Relaxed surfaces of Ca2MgZn2 (P4/mbm)

Miller indices refer to the conventional cell with roughly a = 7.5 Å, c = 4.5 Å. A slab's termination, or an adsorbate's site, needn't be the most stable one. Unless it was free, the lattice is the bulk crystal's, which may come from another functional.

A (001) slab with H added as an adsorbate (Ca8HMg4Zn8), relaxed in RPBE with the first 10 atoms held:
21
Lattice="7.8393 0 0 0 7.8393 0 0 0 21.6006" pbc="T T F"
Zn 4.879 0.96 6.264
Zn 0.96 2.96 6.264
Zn 6.88 4.879 6.264
Zn 2.96 6.88 6.264
Mg 0 0 6.375
Mg 3.92 3.92 6.375
Ca 2.543 1.377 8.454
Ca 6.463 2.543 8.454
Ca 1.377 5.296 8.454
Ca 5.296 6.463 8.454
Zn 6.898 4.861 10.499
Mg 0.004 0.025 10.62
Zn 0.953 2.967 10.644
Mg 3.894 3.915 10.62
Zn 4.913 0.928 10.713
Zn 2.992 6.846 10.713
Ca 2.554 1.366 12.721
Ca 6.477 2.661 12.767
Ca 1.259 5.282 12.767
Ca 5.393 6.366 12.761
H 6.947 4.812 13.633

A (001) slab with H added as an adsorbate (Ca8HMg4Zn8), relaxed in RPBE with the first 10 atoms held:
21
Lattice="7.8393 0 0 0 7.8393 0 0 0 21.6006" pbc="T T F"
Zn 4.879 0.96 6.264
Zn 0.96 2.96 6.264
Zn 6.88 4.879 6.264
Zn 2.96 6.88 6.264
Mg 0 0 6.375
Mg 3.92 3.92 6.375
Ca 2.543 1.377 8.454
Ca 6.463 2.543 8.454
Ca 1.377 5.296 8.454
Ca 5.296 6.463 8.454
Zn 0.952 2.968 10.597
Zn 6.888 4.871 10.597
Mg 0 0 10.652
Zn 4.892 0.972 10.686
Mg 3.92 3.92 10.652
Zn 2.948 6.867 10.686
Ca 2.546 1.374 12.713
Ca 5.293 6.466 12.713
Ca 6.522 2.602 12.81
Ca 1.317 5.237 12.81
H 0 3.92 14.033

A (001) slab with H added as an adsorbate (Ca8HMg4Zn8), relaxed in RPBE with the first 10 atoms held:
21
Lattice="7.8393 0 0 0 7.8393 0 0 0 21.6006" pbc="T T F"
Zn 4.879 0.96 6.264
Zn 0.96 2.96 6.264
Zn 6.88 4.879 6.264
Zn 2.96 6.88 6.264
Mg 0 0 6.375
Mg 3.92 3.92 6.375
Ca 2.543 1.377 8.454
Ca 6.463 2.543 8.454
Ca 1.377 5.296 8.454
Ca 5.296 6.463 8.454
Mg 0 0 10.596
Zn 4.83 0.979 10.628
Zn 0.979 3.01 10.628
Mg 3.92 3.92 10.6
Zn 6.86 4.83 10.628
Zn 3.01 6.86 10.628
Ca 2.442 1.315 12.684
Ca 6.524 2.442 12.684
Ca 1.315 5.397 12.684
Ca 5.397 6.524 12.684
H 0 0 12.756
